Relaxed surfaces of HfSi2 (Pmmn)

Miller indices refer to the conventional cell with roughly a = 3.7 Å, b = 3.7 Å, c = 29.1 Å. A slab's termination, or an adsorbate's site, needn't be the most stable one. Unless it was free, the lattice is the bulk crystal's, which may come from another functional.

A (001) slab (8 Hf and 16 Si atoms), relaxed in r2SCAN:
24
Lattice="3.6627 0 0 0 3.6786 0 0 0 41.6935" pbc="T T F"
Si 0.916 0.92 7.436
Si 2.747 2.759 7.43
Hf 0.916 2.759 9.642
Si 2.747 0.92 10.238
Si 0.916 0.92 11.849
Hf 2.747 2.759 12.634
Si 2.747 0.92 14.738
Si 0.916 2.759 14.733
Hf 0.916 0.92 16.842
Si 2.747 2.759 17.621
Si 0.916 2.759 19.165
Hf 2.747 0.92 19.813
Hf 0.916 2.759 21.881
Si 2.747 0.92 22.528
Si 0.916 0.92 24.073
Hf 2.747 2.759 24.852
Si 2.747 0.92 26.961
Si 0.916 2.759 26.955
Hf 0.916 0.92 29.06
Si 2.747 2.759 29.844
Si 0.916 2.759 31.456
Hf 2.747 0.92 32.052
Si 0.916 0.92 34.263
Si 2.747 2.759 34.257

A (013) slab (32 Hf and 64 Si atoms), relaxed in r2SCAN:
96
Lattice="3.6786 0 0 0 31.042 0 0 0 29.2702" pbc="T T F"
Si 0.92 29.288 7.498
Si 2.759 15.319 8.132
Si 2.759 21.145 8.338
Si 0.92 25.545 8.267
Si 0.92 10.962 8.361
Hf 2.759 31.024 8.416
Hf 2.759 27.677 8.923
Si 2.759 2.72 9.12
Si 0.92 7.247 9.144
Si 2.759 17.484 9.166
Hf 0.92 23.009 9.246
Hf 2.759 12.834 9.266
Hf 2.759 9.381 9.809
Si 0.92 14.806 9.774
Hf 0.92 19.563 9.769
Si 2.759 25.04 9.85
Si 0.92 29.76 9.79
Hf 0.92 4.699 10.093
Si 2.759 21.596 10.619
Hf 0.92 1.312 10.682
Si 2.759 6.712 10.685
Si 0.92 11.39 10.655
Si 0.92 16.966 10.742
Si 0.92 27.634 10.898
Si 2.759 3.291 11.419
Si 2.759 14.109 11.631
Si 0.92 24.35 11.654
Hf 2.759 29.742 11.708
Si 0.92 9.264 11.76
Si 2.759 19.522 11.753
Hf 2.759 26.329 12.408
Si 0.92 6.034 12.513
Si 2.759 16.272 12.548
Si 2.759 1.244 12.641
Hf 2.759 11.566 12.629
Hf 0.92 21.725 12.585
Hf 0.92 18.18 13.23
Si 0.92 28.472 13.175
Hf 2.759 8.008 13.29
Si 0.92 13.486 13.292
Si 2.759 23.719 13.338
Hf 0.92 3.418 13.448
Si 0.92 10.143 14.032
Si 2.759 20.359 14.016
Hf 0.92 31.031 14.148
Si 2.759 5.395 14.191
Si 0.92 15.639 14.221
Si 0.92 26.404 14.386
Si 2.759 2.045 14.884
Si 2.759 12.81 15.05
Si 0.92 23.054 15.079
Hf 2.759 28.46 15.123
Si 2.759 18.306 15.238
Si 0.92 8.09 15.254
Hf 2.759 25.031 15.822
Si 0.92 4.73 15.932
Hf 2.759 10.269 16.04
Si 2.759 14.964 15.978
Hf 0.92 20.441 15.98
Si 2.759 31.02 16.095
Hf 0.92 16.883 16.641
Si 0.92 27.205 16.629
Hf 2.759 6.724 16.685
Si 0.92 12.177 16.722
Si 2.759 22.415 16.757
Hf 0.92 2.12 16.863
Si 0.92 8.927 17.517
Si 2.759 19.185 17.51
Si 2.759 4.099 17.616
Si 0.92 14.34 17.639
Hf 0.92 29.749 17.562
Si 0.92 25.158 17.851
Si 2.759 0.815 18.372
Si 2.759 11.483 18.528
Si 2.759 17.059 18.615
Si 0.92 21.737 18.585
Hf 2.759 27.137 18.588
Si 0.92 6.853 18.651
Hf 2.759 23.75 19.178
Si 0.92 3.409 19.421
Hf 2.759 8.886 19.502
Si 2.759 13.643 19.496
Hf 0.92 19.068 19.462
Si 2.759 29.731 19.48
Hf 2.759 5.44 20.024
Hf 0.92 15.615 20.004
Si 0.92 10.965 20.104
Si 2.759 21.202 20.127
Si 0.92 25.729 20.15
Hf 0.92 0.772 20.347
Si 0.92 7.305 20.932
Si 2.759 17.487 20.91
Hf 0.92 28.467 20.854
Si 2.759 2.904 21.003
Si 0.92 13.13 21.139
Si 2.759 30.203 21.772

A (102) slab (24 Hf and 48 Si atoms), relaxed in r2SCAN:
72
Lattice="3.6627 0 0 0 29.9499 0 0 0 25.5194" pbc="T T F"
Si 0.916 2.205 7.292
Si 0.916 9.883 7.319
Si 2.747 8.53 7.641
Si 2.747 0.808 7.7
Si 0.916 15.657 8.019
Si 0.916 22.919 8.254
Si 0.916 5.685 8.608
Si 0.916 13.338 8.646
Hf 2.747 28.217 8.679
Hf 2.747 20.883 8.758
Hf 2.747 3.55 9.005
Hf 2.747 11.25 9.002
Hf 0.916 17.942 9.415
Hf 0.916 25.393 9.419
Hf 0.916 8.174 9.728
Si 2.747 15.96 9.73
Hf 0.916 0.729 9.811
Si 2.747 23.325 9.872
Si 2.747 6.08 10.218
Si 2.747 13.652 10.282
Si 0.916 28.073 10.543
Si 0.916 20.641 10.631
Si 0.916 10.926 10.931
Si 2.747 26.59 10.943
Si 0.916 3.366 10.97
Si 2.747 19.12 10.975
Si 2.747 9.426 11.26
Si 2.747 1.869 11.393
Si 0.916 16.371 11.605
Si 0.916 23.808 11.713
Si 0.916 6.591 12.066
Si 0.916 14.084 12.178
Hf 2.747 29.172 12.161
Hf 2.747 21.746 12.286
Hf 2.747 4.536 12.61
Hf 2.747 12.099 12.584
Hf 0.916 18.754 12.936
Hf 0.916 26.318 12.909
Hf 0.916 9.107 13.234
Si 2.747 16.77 13.342
Hf 0.916 1.681 13.358
Si 2.747 24.262 13.453
Si 2.747 7.045 13.806
Si 2.747 14.482 13.915
Si 0.916 28.984 14.126
Si 0.916 21.427 14.26
Si 0.916 11.733 14.545
Si 2.747 27.488 14.55
Si 0.916 4.263 14.576
Si 2.747 19.928 14.589
Si 2.747 10.212 14.888
Si 2.747 2.781 14.976
Si 0.916 17.202 15.238
Si 0.916 24.773 15.301
Si 0.916 7.529 15.648
Hf 2.747 0.175 15.708
Si 0.916 14.893 15.789
Hf 2.747 22.679 15.791
Hf 2.747 5.461 16.1
Hf 2.747 12.912 16.104
Hf 0.916 19.604 16.517
Hf 0.916 27.304 16.514
Hf 0.916 2.637 16.841
Hf 0.916 9.97 16.761
Si 2.747 17.515 16.873
Si 2.747 25.169 16.911
Si 2.747 7.935 17.265
Si 2.747 15.197 17.501
Si 0.916 0.095 17.819
Si 0.916 22.323 17.879
Si 2.747 20.971 18.201
Si 2.747 28.648 18.227

A (111) slab (32 Hf and 64 Si atoms), relaxed in r2SCAN:
96
Lattice="5.1911 0 0 2.5843 29.148 0 0 0 24.7719" pbc="T T F"
Si 2.599 3.495 7.36
Si 3.849 19.085 7.516
Hf 5.182 4.229 7.739
Hf 6.449 18.299 7.716
Si 5.185 9.378 7.863
Hf 2.567 8.556 8.13
Si 6.429 23.247 8.232
Si 3.817 23.259 8.246
Si 6.477 27.669 8.181
Si 1.236 1.823 8.346
Si 2.678 13.635 8.54
Si 5.153 16.065 8.482
Hf 3.841 28.296 8.525
Hf 3.843 1.234 8.639
Si 5.041 13.68 8.588
Si 2.519 16.033 8.575
Si 2.517 20.632 8.734
Si 1.285 6.294 8.963
Si 3.878 6.305 8.991
Hf 5.118 21.08 9.147
Si 3.828 10.769 9.174
Si 5.131 25.97 9.219
Hf 1.249 11.514 9.504
Hf 2.541 25.296 9.462
Si 5.206 3.216 10.097
Hf 2.587 4.04 10.146
Hf 3.889 17.938 10.094
Si 6.524 18.785 10.243
Hf 5.189 8.339 10.504
Si 2.616 9.127 10.633
Si 3.876 23.083 10.671
Si 6.474 23.075 10.671
Si 2.557 13.417 11.031
Si 3.921 27.405 10.964
Hf 6.489 28.092 10.965
Si 5.25 13.415 11.076
Si 2.533 15.788 11.085
Si 5.23 15.784 11.064
Hf 1.299 1.001 11.151
Si 3.876 1.639 11.254
Si 1.29 6.072 11.532
Si 3.896 6.079 11.534
Si 5.169 20.128 11.642
Hf 2.596 20.859 11.667
Si 1.281 10.513 12.009
Hf 3.901 11.281 12.044
Hf 5.196 25.074 12.026
Si 2.588 25.809 12.111
Si 2.603 3.108 12.661
Hf 5.186 3.843 12.746
Hf 6.481 17.636 12.728
Si 3.91 18.404 12.763
Hf 2.595 8.058 13.105
Si 5.213 8.789 13.13
Si 3.901 22.845 13.24
Si 6.486 22.838 13.238
Si 6.506 27.278 13.518
Hf 3.892 27.916 13.621
Si 2.658 13.129 13.686
Si 5.152 13.133 13.708
Si 2.634 15.5 13.741
Si 5.132 15.502 13.696
Hf 3.893 0.825 13.807
Si 1.27 1.512 13.808
Si 1.315 5.834 14.101
Si 3.909 5.842 14.101
Si 2.575 19.79 14.139
Hf 5.193 20.578 14.268
Si 3.858 10.132 14.529
Hf 2.604 24.877 14.626
Hf 1.302 10.978 14.678
Si 5.176 25.701 14.675
Hf 2.65 3.621 15.31
Hf 3.942 17.403 15.268
Si 5.252 2.947 15.553
Hf 5.264 7.836 15.625
Si 6.554 18.148 15.598
Si 3.906 22.623 15.809
Si 6.504 22.612 15.781
Si 2.674 8.285 16.037
Hf 6.539 27.683 16.133
Hf 1.35 0.621 16.247
Si 2.672 12.884 16.197
Si 5.341 15.237 16.184
Si 2.513 15.281 16.232
Si 5.229 12.852 16.29
Si 3.955 27.094 16.426
Si 1.374 5.657 16.526
Si 3.954 5.67 16.54
Si 3.905 1.248 16.591
Hf 2.624 20.361 16.642
Si 5.197 19.539 16.909
Hf 5.2 24.688 17.033
Hf 3.934 10.618 17.056
Si 1.342 9.832 17.256
Si 2.592 25.422 17.412

A (110) slab (32 Hf and 64 Si atoms), relaxed in r2SCAN with the first 48 atoms held:
96
Lattice="5.1911 0 0 0 29.0322 0 0 0 24.0843" pbc="T T F"
Si 2.601 3.222 10.096
Hf 0.006 4.011 10.096
Hf 2.601 8.22 10.096
Si 0.006 8.968 10.096
Si 0.006 13.345 10.096
Si 2.601 13.347 10.096
Si 0.006 15.685 10.096
Si 2.601 15.687 10.096
Si 2.601 20.064 10.096
Hf 0.006 20.813 10.096
Hf 2.601 25.021 10.096
Si 0.006 25.81 10.096
Hf 3.905 1.035 11.393
Si 1.309 1.675 11.393
Si 1.309 6.114 11.393
Si 3.905 6.114 11.393
Si 3.905 10.524 11.393
Hf 1.309 11.322 11.393
Hf 3.905 17.71 11.393
Si 1.309 18.508 11.393
Si 1.309 22.918 11.393
Si 3.905 22.918 11.393
Si 3.905 27.357 11.393
Hf 1.309 27.997 11.393
Si 0.017 3.222 12.691
Hf 2.612 4.011 12.691
Hf 0.017 8.22 12.691
Si 2.612 8.968 12.691
Si 0.017 13.347 12.691
Si 2.612 13.345 12.691
Si 0.017 15.687 12.691
Si 2.612 15.685 12.691
Si 0.017 20.064 12.691
Hf 2.612 20.813 12.691
Hf 0.017 25.021 12.691
Si 2.612 25.81 12.691
Hf 1.32 1.035 13.989
Si 3.916 1.675 13.989
Si 1.32 6.114 13.989
Si 3.916 6.114 13.989
Si 1.32 10.524 13.989
Hf 3.916 11.322 13.989
Hf 1.32 17.71 13.989
Si 3.916 18.508 13.989
Si 1.32 22.918 13.989
Si 3.916 22.918 13.989
Si 1.32 27.357 13.989
Hf 3.916 27.997 13.989
Si 0.013 3.188 7.366
Si 2.601 9.039 7.36
Si 0.005 19.993 7.36
Si 2.609 25.844 7.366
Si 0.101 13.294 7.597
Si 2.46 13.355 7.613
Si 2.696 15.739 7.597
Si 5.055 15.677 7.613
Hf 2.595 3.963 7.657
Hf 5.174 8.25 7.655
Hf 2.579 20.782 7.655
Hf 5.19 25.069 7.657
Si 3.847 1.623 8.516
Si 1.252 27.409 8.516
Si 1.242 10.528 8.564
Si 3.837 18.504 8.564
Si 3.889 6.102 8.743
Si 1.294 22.93 8.743
Hf 1.258 1.092 8.825
Si 1.288 6.118 8.781
Hf 3.853 11.292 8.798
Hf 1.257 17.74 8.798
Si 3.883 22.915 8.781
Hf 3.854 27.94 8.825
Hf 0.08 3.966 15.304
Hf 2.689 8.248 15.274
Si 0.077 13.328 15.289
Si 2.618 13.324 15.345
Si 0.022 15.709 15.345
Si 2.673 15.704 15.289
Hf 0.093 20.784 15.274
Hf 2.676 25.066 15.304
Si 2.684 3.269 15.561
Si 0.1 8.84 15.577
Si 2.695 20.193 15.577
Si 0.089 25.763 15.561
Si 1.382 6.134 16.408
Si 3.984 6.125 16.398
Hf 1.343 11.207 16.442
Hf 3.938 17.825 16.442
Si 1.388 22.907 16.398
Si 3.977 22.898 16.408
Hf 3.966 0.993 16.487
Hf 1.37 28.04 16.487
Si 3.942 10.437 16.696
Si 1.347 18.595 16.696
Si 1.327 1.693 16.755
Si 3.922 27.339 16.755

A (103) slab (24 Hf and 48 Si atoms), relaxed in r2SCAN with the first 29 atoms held:
72
Lattice="3.6627 0 0 0 31.0589 0 0 0 25.1942" pbc="T T F"
Si 0.916 14.11 10.78
Si 2.747 24.364 10.817
Si 0.916 3.338 10.939
Hf 0.916 18.842 10.948
Si 0.916 29.166 10.959
Si 2.747 1.893 11.488
Hf 2.747 12.217 11.499
Si 2.747 27.721 11.509
Si 0.916 6.695 11.63
Si 2.747 16.949 11.668
Si 0.916 21.696 11.831
Hf 2.747 4.729 12.377
Si 2.747 20.241 12.384
Si 2.747 14.762 12.499
Si 0.916 25.017 12.536
Hf 2.747 30.418 12.451
Hf 0.916 9.317 12.601
Si 2.747 7.349 13.349
Hf 2.747 23.049 13.285
Hf 0.916 1.948 13.435
Si 0.916 17.604 13.386
Si 0.916 12.125 13.502
Hf 0.916 27.637 13.508
Si 2.747 10.67 14.055
Si 0.916 15.417 14.218
Si 2.747 25.671 14.256
Si 0.916 4.645 14.377
Hf 0.916 20.149 14.387
Si 0.916 30.473 14.398
Si 0.916 1.865 7.364
Si 0.916 27.67 7.545
Hf 0.916 17.563 7.717
Si 2.747 0.524 7.895
Si 2.747 26.258 7.912
Hf 2.747 10.777 8.201
Si 0.916 20.328 8.206
Si 0.916 5.499 8.282
Si 2.747 15.691 8.251
Hf 2.747 3.371 8.947
Si 2.747 19.032 8.915
Si 2.747 13.376 8.991
Hf 2.747 29.06 9.003
Hf 0.916 8.043 9.227
Si 0.916 23.79 9.22
Si 2.747 6.03 9.827
Si 0.916 16.284 9.918
Hf 2.747 21.744 9.878
Hf 0.916 0.665 9.999
Si 0.916 10.899 10.027
Hf 0.916 26.346 10.116
Si 2.747 9.417 10.605
Si 2.747 3.234 14.916
Hf 2.747 13.521 14.876
Si 2.747 29.018 14.949
Si 0.916 8.075 15.157
Si 2.747 18.334 15.281
Si 0.916 22.829 15.347
Hf 2.747 6.048 15.739
Hf 2.747 0.694 15.878
Hf 0.916 10.731 16.035
Si 2.747 16.09 15.961
Si 0.916 26.361 16.023
Si 2.747 21.511 16.114
Hf 2.747 24.371 16.545
Si 2.747 8.587 16.736
Hf 0.916 3.14 16.778
Hf 0.916 28.938 16.832
Si 0.916 18.855 16.904
Si 0.916 13.744 17.082
Si 2.747 12.362 17.528
Si 0.916 16.268 17.489
Si 2.747 26.92 17.579

A (103) slab (24 Hf and 48 Si atoms), relaxed in r2SCAN:
72
Lattice="3.6627 0 0 0 31.0589 0 0 0 24.6323" pbc="T T F"
Si 0.916 13.82 7.591
Si 2.747 3.941 7.669
Si 0.916 7.755 7.683
Hf 2.747 19.02 7.695
Hf 0.916 29.133 7.908
Hf 0.916 23.609 7.979
Si 2.747 6.341 8.147
Si 0.916 26.486 8.298
Si 0.916 0.766 8.366
Si 0.916 11.57 8.453
Si 2.747 21.626 8.491
Hf 0.916 16.274 8.659
Hf 2.747 9.537 9.044
Si 2.747 25.16 9.058
Si 2.747 30.515 9.142
Si 2.747 14.358 9.248
Si 0.916 4.137 9.332
Si 0.916 19.133 9.508
Si 2.747 12.12 10.046
Hf 2.747 27.831 10.023
Hf 2.747 2.174 10.091
Si 2.747 17.64 10.066
Si 0.916 22.293 10.206
Hf 0.916 6.758 10.318
Si 0.916 9.643 11.015
Si 0.916 15.007 11.047
Si 2.747 4.803 11.085
Hf 2.747 20.358 11.05
Hf 0.916 24.996 11.089
Hf 0.916 30.422 11.1
Si 2.747 8.202 11.59
Si 0.916 12.813 11.885
Si 2.747 23.025 11.903
Si 0.916 27.834 12.001
Si 0.916 2.061 12.073
Hf 0.916 17.521 12.068
Si 2.747 0.61 12.631
Hf 2.747 10.924 12.564
Si 2.747 26.384 12.56
Si 0.916 5.42 12.729
Si 2.747 15.631 12.747
Si 0.916 20.243 13.042
Hf 2.747 3.449 13.544
Si 0.916 23.641 13.547
Hf 2.747 29.082 13.533
Hf 0.916 8.087 13.582
Si 2.747 13.438 13.586
Si 2.747 18.802 13.617
Hf 2.747 21.687 14.315
Si 2.747 6.152 14.426
Hf 0.916 26.271 14.542
Hf 0.916 0.613 14.61
Si 0.916 10.804 14.566
Si 0.916 16.325 14.587
Si 2.747 9.311 15.124
Si 2.747 24.308 15.3
Si 0.916 14.087 15.384
Si 0.916 28.989 15.49
Si 0.916 3.285 15.575
Hf 0.916 18.908 15.588
Hf 2.747 12.171 15.973
Si 0.916 6.819 16.142
Si 2.747 16.874 16.179
Si 2.747 1.959 16.334
Si 2.747 27.679 16.266
Si 0.916 22.104 16.486
Hf 2.747 4.836 16.654
Hf 2.747 30.371 16.724
Hf 0.916 9.424 16.937
Si 2.747 20.69 16.949
Si 2.747 14.625 17.041
Si 0.916 24.504 16.963

A (101) slab (24 Hf and 48 Si atoms), relaxed in r2SCAN:
72
Lattice="3.6627 0 0 0 29.2644 0 0 0 26.2358" pbc="T T F"
Si 0.916 2.563 7.85
Si 0.916 22.62 7.836
Si 2.747 1.131 8.113
Hf 2.747 20.547 8.066
Hf 0.916 17.751 8.407
Si 2.747 15.752 8.481
Si 2.747 13.361 8.621
Si 0.916 10.252 8.773
Hf 2.747 27.772 8.823
Si 2.747 8.871 8.924
Hf 0.916 24.945 9.252
Si 2.747 22.852 9.477
Si 0.916 5.844 9.556
Hf 2.747 3.696 9.708
Si 0.916 20.142 9.928
Si 2.747 18.579 10.107
Hf 0.916 0.843 10.206
Si 0.916 15.825 10.219
Si 0.916 13.464 10.289
Hf 2.747 11.422 10.556
Si 0.916 27.45 10.666
Hf 0.916 8.198 10.929
Si 2.747 25.935 10.912
Si 2.747 6.072 11.194
Si 0.916 23.115 11.357
Si 0.916 3.313 11.644
Hf 2.747 21.018 11.697
Si 2.747 1.781 11.908
Hf 0.916 17.992 12.004
Si 2.747 15.974 12.178
Si 2.747 13.613 12.269
Hf 2.747 28.345 12.398
Si 0.916 10.768 12.453
Si 2.747 9.239 12.618
Hf 0.916 25.453 12.832
Si 0.916 6.363 13.087
Si 2.747 23.363 13.149
Hf 2.747 4.274 13.404
Si 0.916 20.488 13.618
Hf 0.916 1.381 13.838
Si 2.747 18.958 13.782
Si 0.916 16.113 13.967
Si 0.916 13.752 14.058
Hf 2.747 11.734 14.232
Si 0.916 27.946 14.328
Hf 0.916 8.709 14.539
Si 2.747 26.413 14.592
Si 2.747 6.612 14.879
Si 0.916 23.654 15.042
Si 0.916 3.792 15.323
Hf 2.747 21.529 15.307
Si 2.747 2.277 15.57
Hf 0.916 18.305 15.68
Si 2.747 16.263 15.947
Si 2.747 13.902 16.016
Hf 2.747 28.884 16.029
Si 0.916 11.148 16.129
Si 2.747 9.585 16.308
Hf 0.916 26.031 16.527
Si 2.747 23.883 16.68
Si 0.916 6.875 16.759
Hf 2.747 4.782 16.983
Si 0.916 20.856 17.312
Hf 0.916 1.955 17.413
Si 2.747 19.475 17.463
Si 0.916 16.365 17.615
Hf 2.747 11.976 17.829
Si 0.916 13.975 17.755
Si 0.916 28.596 18.123
Hf 0.916 9.179 18.17
Si 2.747 7.107 18.4
Si 2.747 27.164 18.386

A (100) slab (24 Hf and 48 Si atoms), relaxed in r2SCAN:
72
Lattice="3.6627 0 0 0 29.0322 0 0 0 24.1965" pbc="T T F"
Si 0.916 9.06 7.296
Si 2.747 10.453 7.258
Si 0.916 25.817 7.291
Si 2.747 27.292 7.299
Si 0.916 13.517 7.455
Hf 2.747 1.007 7.601
Hf 0.916 3.83 7.588
Si 2.747 5.897 7.576
Si 0.916 15.917 7.584
Hf 2.747 17.915 7.725
Hf 0.916 20.755 7.71
Si 2.747 22.801 7.705
Si 2.747 13.436 9.118
Si 0.916 6.001 9.216
Hf 2.747 8.159 9.198
Hf 0.916 11.379 9.199
Si 2.747 15.795 9.318
Hf 2.747 25.04 9.307
Hf 0.916 27.976 9.307
Si 0.916 1.647 9.361
Si 2.747 3.2 9.36
Si 0.916 22.91 9.37
Si 0.916 18.554 9.5
Si 2.747 20.123 9.497
Si 0.916 8.978 11.003
Si 2.747 10.521 11.005
Si 2.747 6.058 11.127
Si 0.916 13.365 11.125
Si 0.916 25.796 11.136
Si 2.747 27.329 11.142
Hf 2.747 1.024 11.204
Hf 0.916 3.944 11.199
Si 0.916 15.724 11.281
Hf 2.747 17.757 11.324
Hf 0.916 20.817 11.343
Si 2.747 22.941 11.255
Si 0.916 6.091 12.941
Hf 2.747 8.215 12.854
Hf 0.916 11.275 12.873
Si 2.747 13.308 12.915
Hf 2.747 25.088 12.997
Hf 0.916 28.008 12.992
Si 0.916 1.703 13.055
Si 2.747 3.236 13.061
Si 2.747 15.667 13.071
Si 0.916 22.974 13.069
Si 0.916 18.511 13.192
Si 2.747 20.055 13.193
Si 0.916 8.909 14.699
Si 2.747 10.479 14.696
Si 2.747 6.122 14.826
Si 0.916 25.832 14.836
Si 2.747 27.385 14.836
Hf 2.747 1.057 14.889
Hf 0.916 3.993 14.889
Si 0.916 13.237 14.878
Hf 2.747 17.654 14.998
Hf 0.916 20.873 14.999
Si 2.747 23.031 14.98
Si 0.916 15.596 15.078
Si 0.916 6.232 16.492
Hf 2.747 8.277 16.487
Hf 0.916 11.118 16.471
Si 2.747 13.115 16.613
Si 0.916 23.136 16.621
Hf 2.747 25.202 16.609
Hf 0.916 28.026 16.596
Si 2.747 15.516 16.742
Si 0.916 1.74 16.897
Si 2.747 3.216 16.905
Si 0.916 18.579 16.939
Si 2.747 19.972 16.9
